Relaxed surfaces of Li3B3Be8Zn2O16 (P-4)

Miller indices refer to the conventional cell with roughly a = 4.0 Å, c = 14.6 Å. A slab's termination, or an adsorbate's site, needn't be the most stable one. Unless it was free, the lattice is the bulk crystal's, which may come from another functional.

A (110) slab (12 B, 32 Be, 12 Li, 64 O and 8 Zn atoms), relaxed in r2SCAN with the first 59 atoms held:
128
Lattice="5.6971 0 0 0 14.7398 0 0 0 24.4641" pbc="T T F"
O 4.471 10.037 10.03
Li 0 0 10.067
B 2.849 0 10.067
B 0 3.831 10.067
Li 2.849 3.798 10.067
O 1.461 6.474 10.076
O 4.236 6.474 10.057
Be 0 7.37 10.067
Be 2.849 7.37 10.067
O 1.226 10.037 10.103
B 0 10.908 10.067
Li 2.849 10.942 10.067
O 1.179 2.944 10.214
O 4.027 13.859 10.254
O 2.661 0.881 11.245
O 5.55 11.796 11.246
O 5.661 4.703 11.292
Be 1.424 1.928 11.491
Zn 4.273 1.885 11.491
Be 1.424 5.569 11.491
Be 4.273 5.585 11.491
O 2.858 8.266 11.454
O 5.688 8.266 11.528
Be 1.424 9.155 11.491
Be 4.273 9.171 11.491
Be 4.273 12.811 11.491
Zn 1.424 12.855 11.491
O 0.188 0.881 11.737
O 2.885 4.703 11.689
O 2.996 11.796 11.736
O 4.519 13.859 12.727
O 1.669 2.944 12.768
B 0 0 12.915
Li 2.849 0 12.915
Li 0 3.798 12.915
B 2.849 3.831 12.915
O 1.388 6.474 12.906
O 4.31 6.474 12.924
Be 0 7.37 12.915
Be 2.849 7.37 12.915
O 1.623 10.037 12.879
Li 0 10.942 12.915
B 2.849 10.908 12.915
O 4.074 10.037 12.951
O 4.028 2.944 13.062
O 1.178 13.859 13.103
O 5.509 0.881 14.093
O 2.812 4.703 14.141
O 2.701 11.796 14.094
Zn 1.424 1.885 14.339
Be 4.273 1.928 14.339
Be 1.424 5.585 14.339
Be 4.273 5.569 14.339
O 0.009 8.266 14.303
Be 1.424 9.171 14.339
Be 4.273 9.155 14.339
Be 1.424 12.811 14.339
Zn 4.273 12.855 14.339
O 2.839 8.266 14.376
Li 2.798 0.001 7.044
Li 5.656 3.877 7.026
O 4.466 13.967 6.962
O 1.675 3.172 7.059
Li 5.691 10.916 7.122
O 4.027 2.935 7.323
O 1.596 9.988 7.313
O 1.125 13.862 7.306
O 4.3 6.537 7.354
O 1.419 6.552 7.358
O 4.008 10.133 7.373
B 5.621 14.509 7.414
B 2.866 3.626 7.517
Be 0.009 7.175 7.518
B 2.758 10.659 7.543
Be 2.857 7.168 7.555
O 5.55 0.925 8.24
O 2.652 11.874 8.255
Zn 1.437 1.931 8.54
Be 4.285 1.914 8.548
O 2.868 4.712 8.457
Be 1.382 12.842 8.548
Zn 4.242 12.865 8.548
Be 1.421 5.555 8.646
Be 4.313 5.551 8.664
O 2.848 8.277 8.746
O 5.688 8.274 8.654
Be 1.389 9.135 8.67
Be 4.276 9.164 8.657
O 0.042 4.695 8.833
O 3.035 0.887 8.862
O 0.123 11.814 8.871
O 4.526 2.927 9.901
O 1.667 13.858 9.852
O 3.036 0.864 14.62
O 0.036 4.654 14.555
O 0.151 11.827 14.583
O 1.68 13.845 15.641
O 4.505 2.902 15.69
O 1.433 6.483 15.72
O 4.241 6.479 15.7
Be 5.689 7.336 15.731
O 4.479 10.09 15.687
Li 2.849 3.744 15.837
B 5.676 3.779 15.81
Be 2.839 7.371 15.756
O 1.218 10.075 15.774
B 0.014 10.944 15.762
B 2.852 14.718 15.825
Li 2.839 10.943 15.947
Li 0.015 14.716 15.887
O 1.186 2.912 15.984
O 4.059 13.864 16.038
Be 1.436 5.396 16.928
Be 4.204 5.425 16.928
Be 1.372 8.949 16.895
Be 4.312 8.988 16.872
O 2.653 0.882 16.995
Be 1.327 1.698 17.048
O 5.643 4.697 16.994
O 2.85 8.433 16.991
O 5.557 11.809 16.966
O 5.679 8.249 17.075
Be 4.207 12.621 17.064
Zn 4.299 1.719 17.282
O 2.829 4.93 17.302
Zn 1.456 12.77 17.3
O 0.189 0.931 17.597
O 3.026 11.93 17.613

A (104) slab (12 B, 32 Be, 12 Li, 64 O and 8 Zn atoms), relaxed in r2SCAN with the first 61 atoms held:
128
Lattice="4.0284 0 0 0 21.8384 0 0 0 23.9928" pbc="T T F"
Li 2.014 21.792 9.845
Zn 2.014 2.732 9.897
B 2.014 5.49 9.929
O 1.314 6.798 9.927
O 0.841 12.464 9.922
O 1.04 15.076 9.934
Be 2.014 16.409 9.929
O 1.027 17.733 9.932
Be 2.014 19.1 9.886
Be 2.014 8.278 9.992
Li 2.014 11.026 10.012
Be 2.014 13.708 9.959
O 0.892 20.316 9.969
O 0.938 9.502 10.249
O 3.136 19.075 11.105
Be 0 1.216 11.225
O 2.714 5.372 11.231
O 3.09 8.425 11.234
O 3.002 16.295 11.248
B 0 20.284 11.18
O 3.299 21.575 11.202
Li 0 4.004 11.288
Zn 0 6.762 11.319
Be 0 12.232 11.331
O 2.989 13.561 11.32
Be 0 14.923 11.288
Be 0 17.625 11.257
B 0 9.562 11.396
O 3.187 10.809 11.437
O 2.98 2.439 11.525
O 1.048 1.406 12.47
O 0.73 20.191 12.468
B 2.014 2.518 12.648
O 1.314 3.825 12.646
O 0.841 9.492 12.641
Be 2.014 13.437 12.648
Be 2.014 16.127 12.605
Li 2.014 18.82 12.564
Zn 2.014 21.597 12.616
Be 2.014 5.305 12.711
Li 2.014 8.054 12.731
Be 2.014 10.735 12.678
O 1.04 12.103 12.653
O 1.027 14.761 12.651
O 0.892 17.344 12.688
O 0.938 6.529 12.968
O 3.136 16.102 13.824
O 2.714 2.4 13.95
B 0 17.311 13.899
O 3.299 18.603 13.921
Be 0 20.082 13.944
Li 0 1.031 14.007
Zn 0 3.79 14.038
O 3.09 5.452 13.953
Be 0 9.26 14.05
O 2.989 10.588 14.039
Be 0 11.951 14.007
O 3.002 13.323 13.967
Be 0 14.652 13.976
B 0 6.59 14.115
O 3.187 7.836 14.156
O 1.341 7.465 6.871
Li 1.831 2.9 6.971
O 0.65 4.408 7.021
Zn 1.958 5.67 7.124
Li 1.982 13.919 7.126
O 1.454 9.833 7.161
O 0.953 15.322 7.291
O 1.056 17.925 7.336
O 0.979 1.366 7.391
B 1.894 8.538 7.427
O 1.133 20.58 7.359
Be 1.823 0.1 7.48
Be 1.869 11.318 7.538
O 0.875 12.441 7.486
Be 1.752 16.558 7.505
Be 1.811 19.225 7.487
O 3.154 0.168 8.352
B 0.011 1.419 8.427
O 3.283 2.709 8.437
Be 0.002 4.189 8.434
Li 0.045 6.904 8.409
O 2.793 8.4 8.515
Zn 0.043 9.829 8.542
O 3.064 11.397 8.527
Be 0.022 15.171 8.509
Be 3.99 17.836 8.513
O 3.018 19.217 8.523
Be 4.012 20.553 8.477
B 4.022 12.591 8.615
O 2.997 16.506 8.586
O 3.163 13.759 8.692
O 2.965 5.452 8.793
O 0.699 1.346 9.806
O 1.045 4.397 9.787
O 2.957 21.324 14.297
O 0.754 17.162 15.183
Be 1.993 13.166 15.3
O 1.034 20.243 15.267
Be 1.993 2.287 15.44
O 0.871 6.558 15.368
Be 2.002 7.803 15.427
O 1.045 9.168 15.406
Be 2.02 10.494 15.4
O 1.041 11.826 15.373
O 0.904 14.364 15.404
Li 2.026 15.891 15.388
O 1.291 0.869 15.492
Zn 2.066 18.614 15.493
B 2.015 21.306 15.456
Li 2.007 5.11 15.566
O 0.983 3.57 15.733
B 3.87 14.383 16.346
Be 3.869 11.778 16.413
B 3.87 3.712 16.535
Be 3.808 9.092 16.465
Be 3.877 17.021 16.494
Be 3.855 6.43 16.551
O 3.119 10.468 16.624
O 3.168 13.175 16.55
Zn 3.858 0.757 16.684
O 3.11 2.569 16.698
O 3.046 7.741 16.709
O 3.408 15.537 16.798
O 2.674 21.191 16.753
O 3.442 4.963 16.89
O 3.128 18.185 16.993
Li 3.93 19.802 16.973
